Relaxed structures: amorphous Ta43Zr35La22 oxide

A learned potential made each cell by melting and quenching, and DFT then relaxed it at 0 K.

A cell of the glass, with its volume free (La7O65Ta13Zr11), relaxed in r2SCAN+rVV10:
96
Lattice="10.8176 0 0 0 10.8176 0 0 0 10.8176" pbc="T T T"
Ta 8.138 2.924 0.15
O 8.845 6.631 0.202
O 3.512 6.369 0.437
Ta 1.551 10.162 0.373
O 9.605 1.582 0.544
Zr 2.576 4.609 0.524
O 6.772 4.244 0.624
O 5.902 9.498 0.593
O 10.58 9.506 0.578
O 5.009 1.352 0.749
O 3.201 9.223 0.695
Ta 10.302 5.757 0.905
O 9.502 3.951 0.977
O 6.17 6.692 1.127
Zr 7.706 8.114 1.079
O 8.254 10.215 1.427
Ta 6.536 0.403 1.477
O 0.866 6.902 1.453
O 4.377 4.355 1.841
O 1.512 0.524 1.927
O 7.525 2.009 1.923
O 1.824 3.795 2.351
La 3.875 7.753 2.443
La 10.619 2.434 2.54
Ta 6.119 4.831 2.465
O 9.294 7.954 2.521
La 3.838 2.117 2.716
O 10.21 5.401 2.874
O 1.794 8.846 2.905
O 6.965 8.451 3.131
O 5.832 0.483 3.212
Zr 0.338 7.365 3.407
O 7.677 5.651 3.455
O 6.031 3.357 3.614
O 5.14 6.091 3.566
O 2.191 6.343 3.776
Ta 8.584 9.152 3.994
Ta 1.496 10.383 4.018
O 3.204 0.364 4.058
O 8.778 3.107 4.231
O 8.311 0.153 4.296
O 10.518 9.216 4.292
O 0.342 1.026 4.365
Ta 1.969 4.58 4.412
Zr 7.106 1.826 4.51
O 3.451 3.453 4.568
O 0.287 3.741 4.639
Ta 9.158 4.989 4.693
O 4.919 8.502 4.779
Zr 6.314 7.064 4.869
O 10.385 6.414 5.139
O 8.051 8.213 5.546
O 2.028 9.654 5.683
O 5.51 1.688 5.771
O 7.417 5.361 5.849
La 4.515 10.398 5.899
La 10.218 2.025 6.295
O 2.17 4.821 6.271
O 4.882 6.385 6.369
O 7.956 1.906 6.479
O 9.586 4.38 6.603
La 4.524 3.814 6.727
O 1.942 7.429 7.118
O 6.933 9.933 7.249
O 10.409 8.924 7.281
O 1.19 0.462 7.525
Ta 1.389 9.317 7.583
Ta 3.794 7.139 7.686
Zr 7.943 5.01 7.823
La 0.6 5.566 7.802
O 3.593 9.19 7.829
Zr 8.499 8.792 7.868
O 3.202 2.256 8.006
Zr 7.107 0.991 8.099
O 8.818 6.741 8.114
O 0.478 3.086 8.212
O 5.884 2.667 8.418
O 9.061 0.147 8.518
O 6.145 5.363 8.532
O 3.22 5.652 8.584
O 5.309 0.257 8.929
Ta 1.553 1.798 8.95
O 8.435 3.469 9.184
O 4.951 7.645 9.241
O 1.499 8.998 9.428
Zr 4.432 2.053 9.691
O 2.929 0.332 9.943
O 8.273 9.014 9.937
Zr 4.412 9.56 9.865
O 0.429 0.549 10.006
O 4.288 4.019 10.211
O 7.451 1.077 10.31
Zr 5.271 5.768 10.299
O 0.708 5.132 10.361
O 2.25 2.685 10.534
Ta 9.342 10.704 10.475

A cell of the glass, with its volume free (La7O70Ta15Zr11), relaxed in r2SCAN+rVV10:
103
Lattice="11.1518 0 0 0 11.1518 0 0 0 11.1518" pbc="T T T"
Zr 8.994 8.239 0.301
O 5.542 8.023 0.358
O 7.457 9.799 0.445
O 0.998 3.91 0.5
O 10.358 1.665 0.588
O 9.541 5.744 0.567
Zr 8.793 0.468 0.702
Ta 6.173 3.34 0.753
Zr 0.438 5.998 0.798
Zr 3.463 8.155 0.841
O 10.896 7.959 1.098
O 4.429 2.985 1.3
O 2.136 9.583 1.387
O 7.518 1.837 1.563
O 2.284 6.592 1.579
O 5.069 10.157 1.622
O 7.984 7.506 1.903
La 3.126 0.768 1.967
Ta 0.299 9.737 1.988
O 9.485 10.124 1.985
O 7.059 4.291 2.138
Ta 6.321 8.476 2.246
O 0.69 0.365 2.478
Zr 8.955 5.386 2.549
O 4.45 7.936 2.634
O 0.058 5.504 2.738
O 9.439 3.566 3.163
O 2.374 2.377 3.364
O 6.837 9.877 3.435
Zr 7.66 2.516 3.584
O 0.188 9.023 3.645
O 3.872 5.499 3.791
Zr 1.791 5.979 3.816
O 6.419 7.273 3.783
O 5.767 1.655 3.947
La 0.165 2.204 3.929
O 3.502 10.85 4.028
O 8.901 1.113 4.12
O 9.156 6.387 4.267
La 9.029 9.947 4.448
La 4.004 3.33 4.609
Ta 4.692 7.121 4.578
O 2.808 7.632 4.585
Zr 5.312 10.881 4.589
O 7.267 4.13 4.909
O 1.713 4.365 5.075
O 0.574 6.77 5.214
O 11.028 11.101 5.528
O 4.947 8.881 5.604
La 1.353 9.033 5.741
Ta 9.95 6.631 5.928
O 5.323 6.028 6.008
O 9.899 8.468 6.087
O 7.324 10.3 6.287
O 4.985 0.345 6.464
O 0.295 2.37 6.536
Ta 6.772 4.874 6.571
O 5.533 3.352 6.708
O 3.057 2.645 6.808
O 8.227 6.222 6.851
Zr 1.324 4.112 7.117
Ta 10.868 0.737 7.235
O 10.728 5.221 7.175
O 9.037 1.318 7.382
Zr 4.794 9.528 7.54
O 8.092 3.781 7.637
Ta 4.586 1.988 7.715
O 2.61 5.681 7.719
O 3.031 8.647 7.708
O 0.959 10.35 7.794
O 0.567 7.741 7.859
Ta 7.738 10.956 7.94
O 9.546 10.185 8.056
O 6.662 1.47 8.154
O 3.728 0.244 8.447
O 5.487 7.896 8.48
O 6.334 5.39 8.571
Ta 2.191 7.161 8.742
Ta 8.208 2.477 8.975
O 6.358 10.156 9.004
O 0.369 1.019 9.099
O 1.465 3.46 9.079
La 9.051 5.529 9.118
Ta 10.867 9.154 9.06
O 4.402 2.848 9.329
O 9.941 3.184 9.538
O 9.827 7.695 9.581
Zr 2.207 10.935 9.55
O 8.392 0.7 9.872
Ta 5.808 6.661 9.852
O 1.47 8.99 9.939
O 1.149 6.164 10.035
O 3.664 6.882 10.165
O 7.367 3.411 10.341
O 7.584 7.066 10.319
Ta 0.421 2.486 10.492
O 3.86 9.864 10.472
La 3.198 4.316 10.609
O 10.218 9.968 10.719
O 2.006 1.301 10.942
O 5.694 1.082 11.035
Ta 5.659 10.438 10.956
O 5.479 5.023 11.116

A cell of the glass, with its volume free (La7O67Ta13Zr12), relaxed in r2SCAN+rVV10:
99
Lattice="11.0529 0 0 0 11.0529 0 0 0 11.0529" pbc="T T T"
O 5.093 10.063 0.073
O 3.632 7.694 0.156
Zr 8.222 7.086 0.488
O 7.904 0.29 0.82
O 5.779 2.158 0.824
O 1.256 10.107 0.799
O 9.456 8.542 0.977
O 4.155 5.264 1.112
Zr 3.203 9.507 1.083
O 0.92 7.033 1.222
Zr 7.093 3.65 1.32
Zr 6.007 0.245 1.454
O 8.356 5.322 1.474
O 3.738 0.371 1.696
Ta 10.435 9.973 1.654
O 10.315 0.928 1.934
La 0.701 3.234 1.891
O 3.092 2.961 2.013
O 7.398 7.367 2.448
O 8.216 2.422 2.566
O 10.507 5.156 2.766
O 0.432 8.97 2.917
O 6.117 4.383 2.97
Ta 0.641 6.645 2.992
O 3.144 8.884 2.961
O 6.098 9.73 2.972
Zr 4.013 4.784 3.183
O 2.031 5.331 3.205
O 4.672 6.794 3.173
O 5.566 1.203 3.346
Ta 3.519 1.45 3.325
O 9.286 10.16 3.271
Zr 8.575 5.884 3.513
Ta 9.155 1.116 3.597
O 1.611 1.402 3.679
Ta 6.031 7.881 3.673
O 9.923 7.282 3.929
O 4 2.992 4.332
O 10.326 2.358 4.405
O 3.723 10.947 4.591
O 1.378 7.488 4.687
O 7.665 0.963 4.757
O 8.452 4.415 4.838
Zr 10.631 9.081 4.814
Zr 2.997 8.886 4.924
Zr 5.822 10.782 4.875
O 7.151 7.008 4.959
La 6.324 3.174 5.087
O 5.063 8.737 5.25
O 4.583 5.194 5.276
O 10.091 10.998 5.444
Zr 0.901 1.003 5.549
O 1.362 10.028 5.454
O 0.014 4.925 5.595
O 7.286 9.681 5.89
Ta 9.746 3.651 6.162
O 5.583 1.164 6.321
O 2.468 1.886 6.48
Zr 1.178 6.285 6.489
O 10.667 7.932 6.538
O 3.127 7.141 6.585
O 10.74 2.122 6.794
O 7.982 2.906 6.841
Zr 6.941 7.936 6.967
La 8.387 0.369 7.11
Ta 4.162 5.441 7.067
O 2.334 4.78 7.343
O 8.424 6.48 7.325
Ta 4.038 1.662 7.506
O 4.86 3.529 7.451
O 5.85 6.23 7.611
O 3.661 10.754 7.567
O 9.871 4.215 7.963
O 8.552 8.949 8.109
O 0.348 6.279 8.314
Ta 9.764 7.479 8.255
O 5.712 8.975 8.32
O 0.726 0.381 8.483
La 7.68 4.464 8.717
La 0.794 2.898 8.797
O 5.372 0.9 9.036
O 8.947 1.207 9.116
O 3.009 2.095 9.086
Ta 4.639 10.232 9.139
O 3.922 5.694 9.344
O 0.186 8.57 9.29
Ta 0.843 10.212 9.809
O 9.153 6.484 9.857
O 2.8 9.882 9.905
La 1.649 6.372 10.235
O 6.165 4.709 10.676
O 8.334 3.116 10.796
La 3.956 3.197 10.823
O 1.676 4.184 10.801
Ta 4.924 6.335 10.803
O 6.451 7.456 10.753
O 10.252 10.663 10.762
Ta 9.214 1.406 10.9
O 10.94 2.258 10.905

A cell of the glass, with its volume free (La8O69Ta14Zr11), relaxed in r2SCAN+rVV10:
102
Lattice="11.0497 0 0 0 11.0497 0 0 0 11.0497" pbc="T T T"
O 10.809 3.186 0.233
O 2.3 2.072 0.287
Ta 1.825 6.715 0.279
La 10.547 0.213 0.507
O 1.693 8.616 0.464
O 8.575 9.678 0.508
Zr 9.813 4.903 0.961
O 1.84 4.744 1.133
O 5.72 7.942 1.052
O 5.959 10.712 1.105
Ta 1.185 2.924 1.518
O 7.905 6.19 1.496
La 4.202 4.374 1.581
O 4.597 1.808 1.743
O 2.636 10.885 1.75
O 8.751 1.228 1.89
Zr 6.79 1.572 2.07
O 11.008 9.704 2.1
O 10.547 6.254 2.228
O 2.239 6.962 2.236
O 0.197 1.479 2.306
Ta 5.634 9.329 2.327
O 6.285 3.593 2.399
O 8.783 3.956 2.505
La 9.241 8.283 2.48
Zr 1.764 9.004 2.489
Ta 3.741 0.638 3.013
O 2.62 2.374 2.997
O 0.205 3.888 3.028
Ta 7.231 5.14 3.082
O 5.504 5.926 3.105
O 3.914 9.376 3.171
O 7.054 9.003 3.445
O 5.599 0.224 3.501
Zr 9.73 2.318 3.476
Zr 0.98 5.773 3.729
O 2.906 4.708 3.82
O 0.475 7.828 3.77
O 7.619 1.948 3.992
O 8.255 6.559 4.074
O 9.443 9.373 4.678
O 3.065 0.761 4.849
O 0.512 1.734 4.855
Ta 2.385 2.989 4.857
O 1.075 9.829 4.909
O 6.919 4.647 5.078
O 9.347 3.465 5.226
La 4.56 5.645 5.344
O 1.115 4.275 5.441
O 10.538 6.288 5.394
O 2.215 6.656 5.5
Ta 10.767 8.315 5.457
O 4.113 3.205 5.595
La 7.266 10.273 5.575
Zr 7.409 2.727 5.852
Ta 1.178 0.32 5.969
O 8.785 1.044 6.004
Ta 8.095 6.437 5.97
O 6.048 1.315 6.172
O 6.412 7.104 6.278
Zr 10.535 4.209 6.628
O 2.164 2.039 6.729
O 9.07 7.896 6.684
Zr 4.168 0.955 6.794
O 5.209 10.061 7.045
O 0.695 8.252 7.168
O 2.474 10.59 7.232
O 8.825 5.23 7.303
O 10.93 10.954 7.287
Ta 2.086 6.728 7.379
O 3.685 7.795 7.397
O 3.398 5.261 7.718
Ta 9.318 1.026 7.847
O 8.267 10.362 7.784
O 10.632 2.564 7.86
O 0.754 5.323 7.893
O 7.972 2.48 7.975
O 5.948 4.253 8.292
Ta 4.895 8.856 8.482
O 4.038 1.552 8.615
La 10.154 6.874 8.841
Zr 1.361 9.676 8.835
La 1.777 2.674 9.066
Ta 4.562 5.157 9.247
O 5.487 7.043 9.189
O 1.658 7.478 9.247
O 10.346 9.249 9.444
O 3.559 9.619 9.505
O 6.381 9.611 9.537
O 1.21 0.355 9.712
O 9.013 0.614 9.729
Zr 7.261 3.498 9.684
O 8.171 7.707 9.697
Ta 8.349 9.683 9.688
O 3.737 3.737 10.09
O 8.592 4.897 10.297
La 4.291 0.688 10.693
O 3.533 6.215 10.73
O 5.955 4.981 10.796
O 0.08 6.074 10.78
Zr 6.799 6.817 10.864
O 6.614 2.177 10.972

A cell of the glass, with its volume free (La6O66Ta14Zr11), relaxed in r2SCAN+rVV10:
97
Lattice="10.8259 0 0 0 10.8259 0 0 0 10.8259" pbc="T T T"
Zr 4.192 4.027 0.07
O 2.014 8.065 0.107
O 4.896 10.206 0.094
O 3.628 1.858 0.199
O 10.114 0.85 0.257
Ta 1.789 6.284 0.688
O 7.606 10.21 0.661
O 2.141 4.346 0.761
Ta 8.45 1.099 0.915
O 4.66 7.674 1.122
O 0.003 6.221 1.184
O 10.556 9.314 1.348
O 2.344 10.513 1.322
Ta 4.139 0.379 1.592
O 8.287 3.041 1.622
Ta 9.675 4.408 1.638
O 8.148 5.883 1.559
O 5.885 1.134 2.041
O 4.312 3.739 2.051
Zr 2.224 3.192 2.426
O 0.154 3.278 2.376
O 2.543 6.622 2.4
O 8.611 8.414 2.688
O 8.744 0.649 2.778
O 4.446 9.762 2.853
O 3.128 1.493 2.99
Ta 4.341 7.508 2.995
Ta 10.219 9.489 3.225
La 6.211 3.126 3.299
Ta 7.977 6.704 3.276
O 6.277 7.688 3.333
O 9.601 5.374 3.538
La 6.783 10.139 3.483
O 0.287 0.301 3.638
O 4.534 5.895 3.95
O 0.661 8.427 3.979
O 2.172 4.093 4.156
O 7.031 5.216 4.252
O 3.385 8.201 4.524
La 2.452 10.388 4.488
Zr 9.566 1.325 4.696
O 6.934 1.342 4.776
O 8.999 10.005 4.815
O 8.87 3.228 4.852
La 1.717 6.403 4.896
O 8.739 7.008 5.111
O 3.904 1.138 5.513
O 4.842 3.555 5.453
Ta 8.859 5.02 5.504
O 0.795 1.941 5.56
Zr 2.901 2.93 5.664
Zr 5.484 5.539 5.779
O 5.739 9.896 5.854
O 6.168 7.389 6.285
Zr 5.742 1.159 6.413
O 3.646 6.483 6.435
O 9.413 1.175 6.72
O 2.817 9.592 6.704
O 10.234 4.998 6.755
O 7.419 5.178 6.782
O 0.785 7.523 6.806
Zr 4.523 8.478 6.801
La 8.061 8.82 6.805
O 2.241 4.489 6.868
O 0.432 10.351 7.123
Ta 0.49 1.407 7.424
O 2.419 1.843 7.406
O 6.636 2.773 7.41
O 7.227 0.253 7.678
O 5.015 5.184 7.944
Ta 1.407 8.84 7.889
Zr 8.246 2.106 8.206
Ta 3.081 5.53 8.214
O 10.383 2.834 8.286
O 2.984 7.604 8.437
O 4.788 0.839 8.455
O 5.301 8.881 8.661
Ta 10.352 4.87 8.818
Ta 6.764 5.046 8.847
O 8.422 4.099 8.895
O 9.594 6.504 8.978
O 3.344 3.464 9.094
O 8.019 9.128 9.094
Ta 3.153 1.404 9.159
O 1.322 5.537 9.23
O 1.175 1.104 9.356
O 0.153 8.966 9.367
O 2.698 10.087 9.423
Zr 6.56 10.412 9.55
O 6.986 6.627 9.637
O 7.518 1.484 10.02
O 3.633 5.959 10.231
Zr 3.941 8.425 10.21
O 6.072 4.066 10.307
O 10.169 4.212 10.669
La 8.927 7.881 10.777
Zr 0.922 10.261 10.768

A cell of the glass, with its volume free (La7O65Ta13Zr11), relaxed in r2SCAN+rVV10:
96
Lattice="10.9804 0 0 0 10.9804 0 0 0 10.9804" pbc="T T T"
Ta 4.814 6.437 -0.001
La 1.039 6.903 0.142
Zr 6.284 3.524 0.212
O 2.839 9.288 0.216
O 8.217 2.989 0.254
Zr 9.868 4.323 0.291
O 9.532 6.345 0.595
O 3.144 6.06 0.735
La 2.252 2.62 0.904
O 6.249 5.485 0.9
O 10.441 8.801 0.884
O 10.456 2.323 1.21
O 7.592 8.641 1.185
O 8.652 0.343 1.286
O 5.002 7.919 1.29
O 5.889 10.605 1.361
Ta 4.183 9.738 1.464
O 3.295 0.564 1.738
O 0.524 4.953 2.012
O 6.497 2.692 2.199
O 3.886 3.809 2.237
O 8.787 4.454 2.249
Zr 8.621 2.259 2.304
O 1.222 7.546 2.51
Ta 7.427 10.196 2.474
La 7.464 6.647 2.612
O 0.827 10.445 2.637
Ta 10.907 8.874 2.804
O 3.542 9.422 3.166
La 2.74 5.798 3.314
O 8.879 9.058 3.29
O 1.635 2.264 3.362
Ta 10.34 4.898 3.439
Ta 5.235 3.375 3.483
Zr 2.42 0.431 3.602
O 7.814 0.825 3.568
O 6.061 5.026 3.63
O 9.694 6.608 3.801
O 9.728 3.002 3.944
O 6.172 9.699 3.895
O 4.197 1.638 4.394
O 4.255 7.071 4.417
O 0.734 4.624 4.724
O 3.821 4.292 4.838
O 10.945 8.816 4.761
O 7.332 7.148 4.902
O 0.592 0.56 5.034
Zr 4.525 8.937 5.016
Zr 0.364 2.526 5.106
O 5.973 3.043 5.373
Zr 9.024 8.073 5.408
O 2.901 10.256 5.353
La 6.681 0.744 5.617
La 5.698 5.687 5.948
O 8.318 9.98 5.919
Ta 3.876 2.757 6.046
Zr 1.05 9.994 6.209
O 2.037 2.608 6.383
O 1.802 8.098 6.606
O 5.397 10.099 6.58
O 10.102 6.518 6.726
O 10.099 2.926 6.786
O 4.846 7.74 6.859
O 7.703 4.841 7.289
O 10.34 9.201 7.305
O 4.683 1.673 7.446
O 4.222 4.156 7.416
O 8.082 7.931 7.374
O 8.128 0.862 7.672
Ta 0.552 7.351 7.766
Ta 8.551 9.944 7.853
O 1.408 10.97 7.968
Zr 8.539 2.904 8.169
Ta 8.598 6.22 8.245
Ta 5.208 9.032 8.213
La 0.9 3.643 8.377
O 1.449 5.921 8.489
O 6.904 9.558 8.875
O 3.899 10.201 8.932
Ta 4.558 2.925 8.96
O 6.617 2.973 9.091
O 9.427 4.598 9.172
O 10.1 7.25 9.217
O 1.266 8.566 9.279
O 9.988 2.064 9.398
O 2.728 2.611 9.37
O 4.777 7.616 9.506
Ta 2.08 10.222 9.556
O 7.561 6.769 9.694
O 9.359 10.069 9.677
O 4.844 4.71 9.948
O 0.772 4.278 10.614
O 1.139 0.46 10.711
Zr 8.846 8.164 10.718
Zr 10.113 0.732 10.834
O 4.784 2.267 10.815
